Relaxed structures from a DFT study of interstitial O at the coincidence interface of tetragonal MoSi2(110) with Si-terminated 3C-SiC(111)

They can include metastable forms and reference structures, such as a clean host or a free molecule. Learned potentials proposed many of the starting structures, and made any amorphous part.

A periodic cell (Mo27OSi54), relaxed in r2SCAN:
82
Lattice="9.6053 0 0 0 9.6053 0 4.8027 4.8027 11.7272" pbc="T T T"
Mo 6.4 3.194 0.027
Mo 6.4 6.405 0.008
Mo 6.4 9.615 0.027
Si 4.652 1.602 1.2
Si 8.148 1.602 1.2
Si 1.597 1.602 1.277
Si 1.597 4.814 1.286
Si 4.762 4.814 1.274
Si 8.038 4.814 1.274
Si 1.597 7.996 1.286
Si 4.761 7.995 1.274
Si 8.038 7.996 1.274
Si 6.4 3.317 2.535
Si 6.4 9.492 2.535
Si 3.18 3.213 2.615
Si 9.619 3.212 2.615
Si 3.2 6.405 2.633
Si 6.4 6.404 2.625
Si 9.6 6.404 2.633
Si 3.181 9.596 2.615
Si 9.619 9.596 2.615
O 6.4 1.601 3.038
Mo 1.597 1.602 3.888
Mo 4.807 4.782 3.901
Mo 7.994 4.784 3.901
Mo 11.203 4.815 3.918
Mo 4.806 8.025 3.901
Mo 7.993 8.027 3.901
Mo 11.202 7.994 3.918
Mo 4.605 11.207 4.015
Mo 8.194 11.207 4.015
Si 3.168 3.214 5.231
Si 9.631 3.214 5.231
Si 3.194 6.405 5.202
Si 6.4 6.404 5.195
Si 9.605 6.405 5.202
Si 3.168 9.596 5.23
Si 9.632 9.596 5.231
Si 6.4 3.174 5.254
Si 6.4 9.635 5.254
Si 4.799 4.799 6.535
Si 8.002 4.799 6.535
Si 11.203 4.811 6.543
Si 4.798 8.01 6.535
Si 8.002 8.01 6.535
Si 11.203 7.998 6.543
Si 4.773 11.207 6.542
Si 8.027 11.207 6.542
Si 11.203 11.207 6.558
Mo 9.614 3.214 7.838
Mo 12.791 3.214 7.838
Mo 6.4 6.405 7.808
Mo 9.598 6.405 7.825
Mo 12.807 6.405 7.825
Mo 6.4 9.607 7.83
Mo 9.614 9.595 7.838
Mo 12.792 9.595 7.838
Mo 6.4 12.808 7.83
Si 4.803 4.797 9.101
Si 7.997 4.797 9.101
Si 11.202 4.807 9.114
Si 4.803 8.013 9.101
Si 7.997 8.013 9.101
Si 11.202 8.003 9.115
Si 4.791 11.207 9.106
Si 8.008 11.207 9.106
Si 11.202 11.207 9.118
Si 6.4 6.405 10.416
Si 9.599 6.405 10.426
Si 12.806 6.404 10.426
Si 6.4 9.618 10.422
Si 9.605 9.607 10.44
Si 12.801 9.607 10.44
Si 6.4 12.796 10.422
Si 9.604 12.807 10.44
Si 12.801 12.808 10.44
Mo 4.82 8.022 11.703
Mo 7.979 8.022 11.703
Mo 4.802 11.207 11.726
Mo 7.998 11.207 11.726
Mo 4.82 14.393 11.703
Mo 7.979 14.393 11.703

A periodic cell (Mo27OSi54), relaxed in r2SCAN:
82
Lattice="9.6053 0 0 0 9.6053 0 4.8027 4.8027 11.7272" pbc="T T T"
Si 4.763 1.388 0.413
Si 7.941 1.42 0.37
Si 1.656 1.485 0.386
Si 1.562 4.6 0.411
Si 4.77 4.591 0.404
Si 7.973 4.598 0.413
Si 7.876 7.704 0.386
Si 4.762 7.799 0.411
Si 1.628 7.733 0.477
O 0.412 8.946 0.745
Si 6.369 2.993 1.737
Si 9.576 2.982 1.739
Si 6.38 9.39 1.739
Si 3.184 3.009 1.752
Si 3.183 6.179 1.768
Si 6.352 6.177 1.752
Si 9.583 6.215 1.754
Si 3.147 9.384 1.754
Si 9.543 9.424 2.191
Mo 4.77 1.392 3.033
Mo 7.961 1.4 3.032
Mo 1.57 4.584 3.035
Mo 4.773 4.588 3.031
Mo 7.969 4.592 3.033
Mo 4.777 7.792 3.035
Mo 1.584 1.409 3.067
Mo 1.62 7.741 3.138
Mo 7.952 7.777 3.068
Si 3.176 2.997 4.329
Si 6.359 3.002 4.327
Si 9.571 3.005 4.328
Si 3.179 6.182 4.344
Si 6.364 6.186 4.329
Si 9.571 6.174 4.341
Si 3.187 9.396 4.341
Si 6.356 9.395 4.328
Si 9.605 9.362 4.482
Si 4.769 4.593 5.652
Si 7.968 4.592 5.654
Si 11.172 4.59 5.656
Si 4.771 7.795 5.656
Si 7.957 7.784 5.667
Si 11.192 7.775 5.683
Si 4.769 10.999 5.654
Si 7.962 11.005 5.662
Si 11.183 11.009 5.667
Mo 3.158 2.983 6.923
Mo 6.372 2.989 6.934
Mo 9.564 2.992 6.944
Mo 3.159 6.202 6.925
Mo 6.378 6.204 6.923
Mo 6.37 9.402 6.944
Mo 9.565 6.19 6.952
Mo 3.171 9.402 6.952
Mo 9.566 9.401 6.962
Si 4.766 4.595 8.169
Si 7.964 4.596 8.227
Si 11.163 4.595 8.222
Si 4.766 7.804 8.222
Si 7.964 7.795 8.23
Si 11.169 7.798 8.231
Si 4.766 11.003 8.227
Si 7.96 11.006 8.233
Si 11.172 11.002 8.23
Si 6.349 6.201 9.526
Si 12.767 6.2 9.518
Si 12.766 12.617 9.526
Si 9.571 6.198 9.558
Si 6.371 9.405 9.559
Si 9.564 9.402 9.562
Si 12.769 9.395 9.557
Si 6.359 12.608 9.574
Si 9.562 12.596 9.559
Mo 4.714 4.648 10.621
Mo 7.962 4.604 10.842
Mo 7.982 7.81 10.84
Mo 11.17 7.797 10.844
Mo 4.757 11.005 10.842
Mo 7.97 10.996 10.846
Mo 11.156 10.984 10.84
Mo 11.152 4.584 10.857
Mo 4.777 7.815 10.857

A periodic cell (Mo27OSi54), relaxed in r2SCAN:
82
Lattice="9.6053 0 0 0 9.6053 0 4.8027 4.8027 11.7272" pbc="T T T"
Si 1.633 1.436 0.4
Si 4.8 1.362 0.449
Si 7.966 1.434 0.4
Si 1.599 4.58 0.442
Si 4.8 4.572 0.439
Si 8.001 4.579 0.442
Si 4.8 7.778 0.446
Si 1.606 7.705 0.481
Si 7.995 7.706 0.48
O 9.609 8.745 0.767
Si 3.206 2.977 1.774
Si 6.394 2.977 1.773
Si 9.603 2.974 1.77
Si 3.211 6.162 1.791
Si 6.39 6.162 1.791
Si 9.602 6.158 1.806
Si 3.165 9.354 1.775
Si 6.435 9.354 1.775
Si 9.602 9.442 2.227
Mo 1.608 1.384 3.075
Mo 4.8 1.372 3.064
Mo 7.991 1.384 3.074
Mo 1.602 4.563 3.071
Mo 4.8 4.569 3.062
Mo 7.998 4.563 3.071
Mo 1.631 7.734 3.143
Mo 7.97 7.734 3.142
Mo 4.8 7.776 3.063
Si 3.214 2.981 4.36
Si 6.385 2.981 4.36
Si 9.602 2.986 4.363
Si 3.208 6.167 4.367
Si 6.392 6.168 4.367
Si 9.603 6.154 4.381
Si 3.215 9.377 4.364
Si 6.385 9.377 4.363
Si 9.603 9.329 4.517
Si 4.8 4.578 5.683
Si 8.001 4.572 5.69
Si 11.204 4.572 5.69
Si 4.8 7.777 5.687
Si 7.986 7.761 5.709
Si 11.219 7.761 5.71
Si 4.8 10.98 5.685
Si 7.993 10.99 5.697
Si 11.212 10.99 5.697
Mo 3.196 2.97 6.964
Mo 6.404 2.97 6.964
Mo 9.603 2.974 6.981
Mo 3.187 6.188 6.952
Mo 6.413 6.188 6.952
Mo 9.602 6.168 6.991
Mo 3.199 9.387 6.977
Mo 6.401 9.386 6.977
Mo 9.602 9.386 6.996
Si 4.8 4.581 8.199
Si 4.8 7.793 8.249
Si 8 4.579 8.263
Si 11.205 4.579 8.263
Si 8.004 7.78 8.264
Si 11.2 7.78 8.264
Si 4.8 10.985 8.256
Si 7.995 10.989 8.267
Si 11.209 10.988 8.267
Si 6.396 6.194 9.542
Si 12.809 6.194 9.542
Si 9.603 6.176 9.598
Si 6.409 9.381 9.586
Si 9.603 9.392 9.601
Si 12.797 9.381 9.586
Si 6.401 12.593 9.593
Si 9.602 12.581 9.602
Si 12.803 12.593 9.592
Mo 4.798 4.684 10.643
Mo 7.988 4.564 10.897
Mo 11.216 4.564 10.897
Mo 4.8 7.818 10.881
Mo 8.008 7.78 10.877
Mo 11.197 7.78 10.877
Mo 4.8 10.98 10.862
Mo 8.005 10.973 10.878
Mo 11.2 10.972 10.878

A periodic cell (Mo27OSi54), relaxed in r2SCAN:
82
Lattice="9.6053 0 0 0 9.6053 0 4.8027 4.8027 11.7272" pbc="T T T"
Mo 3.294 0.047 0.01
Mo 6.394 0.009 0.01
Mo 9.482 0.193 0.011
Mo 0.009 3.196 0.01
Mo 3.217 3.195 0.01
Mo 6.388 3.196 0.01
Mo 9.48 6.2 0.01
Mo 3.293 6.343 0.01
Mo 6.394 6.384 0.01
O 0.847 7.998 0.01
Si 1.607 1.596 1.304
Si 4.834 1.62 1.314
Si 7.977 1.639 1.322
Si 1.608 4.797 1.304
Si 4.833 4.773 1.314
Si 7.976 4.753 1.323
Si 4.848 7.999 1.306
Si 7.979 7.998 1.304
Si 1.927 8.001 1.373
Si 3.204 3.196 2.635
Si 9.614 3.196 2.632
Si 3.246 6.326 2.647
Si 6.416 6.396 2.638
Si 9.587 6.383 2.604
Si 6.416 9.601 2.638
Si 9.588 9.614 2.605
Si 3.247 9.672 2.648
Si 6.401 3.196 2.652
Mo 1.611 4.794 3.924
Mo 4.819 4.789 3.939
Mo 7.999 4.788 3.935
Mo 1.596 7.999 3.853
Mo 4.803 7.999 3.92
Mo 7.997 7.999 3.931
Mo 1.611 11.204 3.924
Mo 4.819 11.208 3.939
Mo 7.999 11.21 3.935
Si 3.205 3.196 5.216
Si 6.412 3.196 5.233
Si 9.607 3.196 5.209
Si 3.204 6.4 5.204
Si 6.407 6.4 5.214
Si 9.604 6.396 5.191
Si 3.204 9.598 5.205
Si 6.407 9.598 5.214
Si 9.604 9.602 5.191
Si 8.007 4.796 6.543
Si 11.21 4.795 6.534
Si 4.805 7.999 6.538
Si 8.009 7.999 6.532
Si 11.215 7.999 6.515
Si 8.007 11.202 6.543
Si 11.21 11.203 6.534
Si 4.801 4.799 6.556
Si 4.802 11.198 6.557
Mo 6.414 6.401 7.824
Mo 9.621 6.406 7.808
Mo 12.802 6.407 7.813
Mo 6.414 9.597 7.824
Mo 9.621 9.592 7.808
Mo 12.802 9.591 7.813
Mo 9.605 12.801 7.828
Mo 12.8 12.801 7.817
Mo 6.399 12.802 7.895
Si 4.784 4.811 9.144
Si 11.218 4.799 9.109
Si 8.049 4.87 9.1
Si 4.81 7.999 9.115
Si 8.007 7.999 9.112
Si 11.203 7.999 9.095
Si 8.049 11.128 9.1
Si 4.784 11.187 9.144
Si 11.218 11.199 9.109
Si 6.41 6.399 10.443
Si 9.636 6.423 10.434
Si 12.78 6.441 10.425
Si 6.411 9.6 10.443
Si 9.636 9.575 10.434
Si 12.779 9.556 10.424
Si 6.73 12.803 10.374
Si 9.65 12.801 10.441
Si 12.783 12.801 10.443

A periodic cell (Mo27OSi54), relaxed in r2SCAN:
82
Lattice="9.6053 0 0 0 9.6053 0 4.8027 4.8027 11.7272" pbc="T T T"
Mo 6.384 0.014 0.018
Mo 9.597 0.023 0.021
Mo 3.203 3.208 0.006
Mo 6.393 3.227 0.021
Mo 3.185 6.42 0.019
Mo 6.373 6.434 0.023
Mo 9.577 6.438 0.006
Mo 3.198 9.608 0.023
Mo 9.641 3.27 0.242
Si 1.589 1.635 1.338
Si 4.793 1.614 1.305
Si 7.996 1.626 1.29
Si 1.587 4.823 1.345
Si 4.783 4.822 1.306
Si 8.005 4.825 1.337
Si 1.586 8.019 1.306
Si 4.791 8.026 1.302
Si 7.984 8.028 1.305
Si 3.192 3.218 2.641
Si 6.391 3.219 2.636
Si 3.186 6.421 2.632
Si 6.391 6.417 2.633
Si 9.588 6.427 2.641
Si 3.183 9.625 2.633
Si 6.394 9.629 2.631
Si 9.589 9.626 2.636
Si 9.588 3.218 2.694
Mo 4.791 1.615 3.919
Mo 7.983 1.613 3.93
Mo 4.789 4.814 3.912
Mo 7.977 4.827 3.94
Mo 11.196 4.826 3.939
Mo 4.789 8.024 3.902
Mo 7.985 8.026 3.919
Mo 11.184 8.025 3.912
Mo 11.197 11.212 3.941
Si 3.183 3.214 5.207
Si 6.387 3.216 5.21
Si 9.586 3.216 5.212
Si 3.163 6.399 5.181
Si 6.397 6.408 5.196
Si 9.584 6.419 5.207
Si 3.172 9.633 5.196
Si 6.393 9.629 5.202
Si 9.585 9.622 5.21
Si 4.75 7.985 6.381
Si 4.784 4.797 6.523
Si 7.991 4.809 6.535
Si 11.176 4.805 6.519
Si 7.998 8.019 6.535
Si 11.167 8.019 6.522
Si 4.784 11.233 6.535
Si 7.995 11.231 6.537
Si 11.179 11.226 6.535
Mo 12.735 6.365 7.726
Mo 6.385 3.215 7.831
Mo 9.581 3.211 7.832
Mo 12.785 3.208 7.829
Mo 6.402 6.401 7.796
Mo 9.578 6.415 7.829
Mo 6.394 9.629 7.831
Mo 9.585 9.62 7.831
Mo 12.77 9.638 7.795
Si 4.813 8.048 8.672
Si 4.771 4.838 9.109
Si 8.003 4.801 9.111
Si 11.172 4.802 9.095
Si 7.975 8.014 9.124
Si 11.208 8.007 9.109
Si 4.778 11.21 9.124
Si 7.986 11.222 9.127
Si 11.171 11.238 9.111
O 4.334 7.572 10.118
Si 12.726 6.356 10.386
Si 6.478 6.329 10.478
Si 9.593 6.422 10.452
Si 6.414 9.649 10.493
Si 9.591 9.616 10.451
Si 12.698 9.713 10.477
Si 6.381 12.826 10.451
Si 9.584 12.819 10.459
Si 12.793 12.828 10.452

A periodic cell (Mo27OSi54), relaxed in r2SCAN:
82
Lattice="9.6053 0 0 0 9.6053 0 4.8027 4.8027 11.7272" pbc="T T T"
Mo 3.211 3.245 0.034
Mo 6.449 9.613 0.034
Mo 0.036 3.231 0.067
Mo 0.032 6.434 0.071
Mo 3.228 6.431 0.069
Mo 6.434 6.438 0.067
Mo 0.029 9.631 0.069
Mo 3.22 9.622 0.069
Si 4.801 1.598 0.911
Si 8.011 1.639 1.347
Si 1.61 4.845 1.349
Si 4.842 4.807 1.347
Si 8.047 4.844 1.333
Si 8.048 8.013 1.349
Si 1.639 1.632 1.362
Si 1.627 8.029 1.365
Si 4.835 8.041 1.363
O 5.278 2.075 2.356
Si 6.493 3.289 2.624
Si 9.626 3.223 2.69
Si 3.135 3.318 2.716
Si 3.233 6.424 2.689
Si 6.426 6.423 2.69
Si 9.635 6.432 2.697
Si 6.52 9.538 2.716
Si 3.201 9.602 2.732
Si 9.628 9.635 2.689
Mo 11.213 1.636 3.972
Mo 4.819 4.819 3.987
Mo 8.032 4.829 3.983
Mo 11.218 4.84 3.989
Mo 4.839 8.01 3.972
Mo 8.043 8.015 3.989
Mo 11.231 8.028 3.985
Mo 8.024 11.221 3.987
Mo 4.776 11.178 4.208
Si 3.222 3.208 5.303
Si 6.42 3.217 5.255
Si 9.623 3.229 5.27
Si 3.225 6.43 5.271
Si 6.432 6.42 5.271
Si 9.625 6.423 5.267
Si 3.223 9.626 5.311
Si 6.411 9.624 5.303
Si 9.632 9.627 5.271
Si 4.828 4.822 6.602
Si 8.022 4.819 6.596
Si 11.234 4.822 6.599
Si 4.828 8.021 6.607
Si 8.026 8.03 6.599
Si 11.231 8.027 6.598
Si 8.026 11.229 6.602
Si 11.224 11.23 6.607
Si 4.828 11.23 6.66
Mo 3.233 6.424 7.877
Mo 6.431 6.422 7.885
Mo 9.628 6.424 7.867
Mo 6.44 9.621 7.906
Mo 9.627 9.635 7.877
Mo 12.826 9.623 7.905
Mo 6.434 12.836 7.895
Mo 9.626 12.833 7.885
Mo 12.825 12.842 7.906
Si 11.253 8.05 9.146
Si 4.831 4.826 9.175
Si 8.023 4.82 9.167
Si 11.244 4.816 9.162
Si 4.832 8.03 9.173
Si 8.019 8.041 9.162
Si 4.83 11.232 9.178
Si 8.029 11.233 9.175
Si 11.233 11.234 9.173
Si 9.667 6.463 10.347
Si 6.418 6.429 10.501
Si 12.855 6.429 10.488
Si 6.426 9.639 10.5
Si 12.847 9.643 10.485
Si 9.633 9.651 10.488
Si 6.421 12.823 10.503
Si 9.633 12.82 10.501
Si 12.843 12.828 10.5
Mo 11.287 8.084 11.691

A periodic cell (Mo27OSi54), relaxed in r2SCAN:
82
Lattice="9.6053 0 0 0 9.6053 0 4.8027 4.8027 11.7272" pbc="T T T"
Mo 9.6 3.222 0.01
Mo 3.225 9.596 0.01
Si 1.633 1.63 1.25
Si 4.811 1.597 1.293
Si 7.918 1.694 1.266
Si 1.6 4.808 1.293
Si 4.803 4.8 1.285
Si 8.012 4.809 1.292
Si 1.697 7.914 1.266
Si 4.812 8.009 1.292
Si 7.946 7.943 1.357
O 9.162 9.156 1.625
Si 3.206 3.202 2.617
Si 6.391 3.219 2.633
Si 9.604 3.191 2.619
Si 3.223 6.387 2.633
Si 6.392 6.388 2.649
Si 9.597 6.424 2.635
Si 3.195 9.6 2.619
Si 6.428 9.593 2.635
Si 9.638 9.634 3.071
Mo 1.613 1.61 3.913
Mo 7.99 1.619 3.948
Mo 1.605 4.801 3.913
Mo 4.801 4.798 3.911
Mo 8.005 4.794 3.915
Mo 1.622 7.987 3.948
Mo 4.797 8.001 3.915
Mo 4.804 11.207 3.913
Mo 7.955 7.951 4.018
Si 3.215 3.212 5.207
Si 6.398 3.207 5.209
Si 9.608 3.214 5.208
Si 3.21 6.395 5.209
Si 6.395 6.392 5.224
Si 9.609 6.383 5.221
Si 3.217 9.605 5.208
Si 6.387 9.606 5.221
Si 9.574 9.571 5.362
Si 4.806 4.802 6.532
Si 8.009 4.8 6.537
Si 11.212 4.802 6.534
Si 4.804 8.005 6.537
Si 11.222 7.994 6.548
Si 4.805 11.208 6.534
Si 7.997 11.219 6.548
Si 11.219 11.215 6.542
Si 7.988 7.984 6.563
Mo 3.196 6.413 7.803
Mo 6.415 6.412 7.804
Mo 9.614 6.4 7.832
Mo 3.205 9.612 7.824
Mo 6.403 9.611 7.832
Mo 9.614 9.61 7.842
Mo 3.202 12.804 7.814
Mo 6.417 12.798 7.803
Mo 9.616 12.807 7.825
Si 4.808 4.805 9.049
Si 8.017 4.804 9.103
Si 11.216 4.805 9.108
Si 4.808 8.014 9.103
Si 8.01 8.007 9.112
Si 11.215 8.004 9.111
Si 4.808 11.213 9.107
Si 8.007 11.212 9.111
Si 11.219 11.216 9.113
Si 6.413 6.409 10.398
Si 9.609 6.407 10.438
Si 12.83 6.411 10.406
Si 6.411 9.605 10.438
Si 9.616 9.612 10.442
Si 12.809 9.614 10.439
Si 6.414 12.827 10.406
Si 9.618 12.806 10.439
Si 12.821 12.817 10.454
Mo 4.859 4.857 11.501
Mo 11.218 4.813 11.722
Mo 8.01 8.007 11.724
Mo 11.198 8.02 11.72
Mo 4.817 11.215 11.722
Mo 8.023 11.194 11.72
Mo 11.209 11.206 11.726

A periodic cell (Mo27OSi54), relaxed in r2SCAN:
82
Lattice="9.6053 0 0 0 9.6053 0 4.8027 4.8027 11.7272" pbc="T T T"
Mo 9.583 3.199 0.006
Mo 9.583 6.395 0.005
Mo 6.391 9.6 0.009
Mo 9.597 9.6 0.077
Si 1.606 1.609 1.326
Si 4.778 1.597 1.291
Si 7.948 1.668 1.282
Si 1.58 4.797 1.297
Si 4.793 4.797 1.277
Si 7.989 4.797 1.294
Si 7.947 7.926 1.282
Si 1.606 7.985 1.325
Si 4.777 7.998 1.291
Si 3.217 3.24 2.606
Si 6.36 3.221 2.615
Si 9.586 3.196 2.625
Si 3.216 6.355 2.607
Si 6.36 6.373 2.615
Si 9.586 6.397 2.625
Si 3.214 9.6 2.625
Si 6.346 9.6 2.623
Si 9.267 9.598 2.557
Mo 4.8 1.609 3.919
Mo 7.9 1.651 3.919
Mo 1.715 1.794 3.92
Mo 4.805 4.797 3.919
Mo 7.977 4.798 3.919
Mo 11.185 4.797 3.919
Mo 1.712 7.801 3.919
Mo 7.9 7.946 3.919
Mo 4.8 7.984 3.919
O 10.347 9.601 3.921
Si 3.217 3.24 5.232
Si 6.36 3.221 5.223
Si 9.586 3.196 5.213
Si 3.217 6.354 5.232
Si 6.36 6.373 5.223
Si 9.586 6.397 5.213
Si 3.215 9.6 5.213
Si 6.346 9.6 5.215
Si 9.265 9.598 5.282
Si 7.99 4.797 6.544
Si 11.186 4.797 6.541
Si 4.778 7.998 6.547
Si 11.212 7.985 6.514
Si 4.778 11.202 6.548
Si 11.212 11.215 6.513
Si 4.793 4.797 6.561
Si 7.947 7.926 6.556
Si 7.948 11.273 6.556
Mo 6.375 6.39 7.848
Mo 9.582 6.395 7.833
Mo 12.8 6.389 7.844
Mo 6.391 9.6 7.829
Mo 9.597 9.6 7.761
Mo 12.803 9.6 7.84
Mo 6.375 12.81 7.848
Mo 9.582 12.804 7.833
Mo 12.8 12.81 7.844
Si 4.781 4.797 9.142
Si 7.988 4.797 9.125
Si 11.192 4.797 9.118
Si 4.786 8.001 9.123
Si 7.989 8 9.114
Si 11.195 7.997 9.1
Si 4.787 11.198 9.123
Si 7.989 11.199 9.113
Si 11.195 11.202 9.1
Si 9.59 6.396 10.442
Si 6.389 9.6 10.447
Si 9.584 9.6 10.424
Si 12.791 9.6 10.44
Si 9.589 12.804 10.442
Si 6.392 6.4 10.465
Si 12.792 6.397 10.452
Si 6.392 12.799 10.466
Si 12.792 12.803 10.452
Mo 7.997 8.007 11.722
Mo 11.178 8.007 11.717
Mo 7.997 11.192 11.722
Mo 11.178 11.193 11.717
Mo 8 14.402 11.725

A periodic cell (C36Mo24OSi84), relaxed in r2SCAN with the first 30 atoms held:
145
Lattice="9.0347 0 0 4.4959 7.8367 0 -0.4958 0.0552 24.0466" pbc="T T T"
Si 1.462 2.623 20.817
Si 4.448 2.596 20.824
Si 2.939 5.212 20.77
Si 4.48 7.847 20.835
Si 7.48 7.832 20.814
Si 10.461 7.825 20.773
Si 7.458 2.603 20.939
Si 5.952 5.205 20.933
Si 8.965 5.215 20.911
C 11.989 6.964 21.324
C 2.941 1.724 21.387
C 5.919 1.68 21.503
C 4.384 4.33 21.497
C 7.455 4.339 21.492
C 10.521 4.354 21.494
C 8.992 6.992 21.493
C 9.02 1.738 21.565
C 5.98 6.989 21.563
Si 11.907 6.914 23.203
Si 2.877 1.684 23.277
Si 9.576 2.962 23.502
Mo 2.838 4.301 23.549
Si 7.32 6.858 23.499
Mo 5.127 0.347 23.55
Mo 0.604 0.367 23.583
Si 7.329 1.659 23.645
Si 5.136 2.99 23.623
Si 5.071 5.556 23.643
Mo 7.377 4.29 23.733
Si 9.638 5.598 23.667
Si 2.207 0.957 1.694
Si 2.233 3.574 1.725
Si 4.482 7.506 1.699
Si 8.987 7.513 1.723
Si 6.725 0.935 1.76
Mo 4.47 2.267 1.766
Mo 8.997 2.272 1.799
Si 6.737 3.58 1.818
Si 4.435 4.885 1.759
Si 8.988 4.884 1.814
Mo 6.727 6.19 1.798
Mo 11.25 6.194 1.794
Mo 1.095 0.315 4.017
Mo 5.61 0.318 4.016
Si 3.356 1.625 3.992
Si 7.881 1.627 4.011
Si 5.587 2.918 4.007
Si 10.115 2.921 4.015
Mo 3.342 4.23 4.02
Mo 7.861 4.234 4.046
Si 5.607 5.546 4.01
Si 10.133 5.549 4.005
Si 7.843 6.841 4.01
Si 12.363 6.842 4.012
Si 2.208 0.964 6.247
Mo 4.479 2.277 6.249
Si 6.735 0.971 6.26
Mo 8.998 2.275 6.275
Si 2.219 3.59 6.276
Si 6.752 3.592 6.286
Si 4.457 4.883 6.266
Si 8.981 4.882 6.293
Mo 6.724 6.195 6.273
Mo 11.237 6.196 6.251
Si 4.475 7.507 6.261
Si 8.987 7.503 6.255
Mo 1.085 0.317 8.513
Mo 5.609 0.32 8.466
Si 3.344 1.636 8.466
Si 5.615 2.943 8.499
Mo 3.333 4.248 8.487
Si 5.618 5.54 8.539
Si 7.854 6.841 8.53
Si 12.325 6.847 8.487
Si 7.89 1.628 8.559
Si 10.104 2.925 8.586
Mo 7.874 4.236 8.557
Si 10.122 5.545 8.585
Mo 4.473 2.314 10.578
Si 4.505 7.232 10.611
Si 2.311 0.981 10.696
Si 6.624 0.988 10.694
Mo 11.255 6.213 10.717
Si 8.991 7.545 10.737
Si 2.238 3.578 10.807
Si 6.731 3.579 10.832
Si 4.468 4.827 10.774
Mo 6.738 6.208 10.767
Mo 9.037 2.273 10.856
Si 9.011 4.886 10.976
O 8.978 0.38 11.948
Si 4.457 2.565 13.108
Si 2.917 5.246 13.213
Si 6.013 5.267 13.232
Si 7.388 7.74 13.197
Si 10.504 7.769 13.202
Si 1.385 2.609 13.266
Si 7.53 2.641 13.301
Si 8.972 5.178 13.297
Si -0.055 0.041 13.565
C 2.93 1.695 13.798
C 5.994 1.712 13.818
C 4.465 4.339 13.796
C 8.958 6.948 13.85
C 10.488 4.339 13.934
C 7.466 4.358 13.969
C 5.932 6.955 14.021
C 11.978 6.95 13.985
C 8.976 1.775 14.084
Si 2.946 1.716 15.722
Si 4.463 4.342 15.733
Si 5.983 1.724 15.751
Si 7.467 4.345 15.831
Si 10.477 4.336 15.805
Si 8.959 6.951 15.768
Si 8.98 1.761 15.913
Si 11.968 6.947 15.853
Si 5.959 6.951 15.869
C 4.46 0.862 16.373
C 2.961 3.455 16.382
C 5.959 3.464 16.423
C 10.453 6.077 16.432
C 1.468 0.868 16.462
C 7.468 0.862 16.468
C 8.971 3.499 16.504
C 4.449 6.066 16.452
C 7.47 6.081 16.468
Si 1.467 0.867 18.325
Si 4.462 0.861 18.274
Si 7.473 0.862 18.338
Si 2.956 3.465 18.277
Si 5.963 3.47 18.335
Si 4.452 6.077 18.327
Si 10.456 6.078 18.308
Si 8.96 3.486 18.373
Si 7.463 6.071 18.355
C 1.444 2.611 18.948
C 4.456 2.596 18.935
C 2.936 5.203 18.902
C 7.463 7.818 18.944
C 10.455 7.823 18.908
C 7.462 2.586 19.015
C 5.942 5.214 19.004
C 8.973 5.222 19.013
C 4.463 7.833 18.952
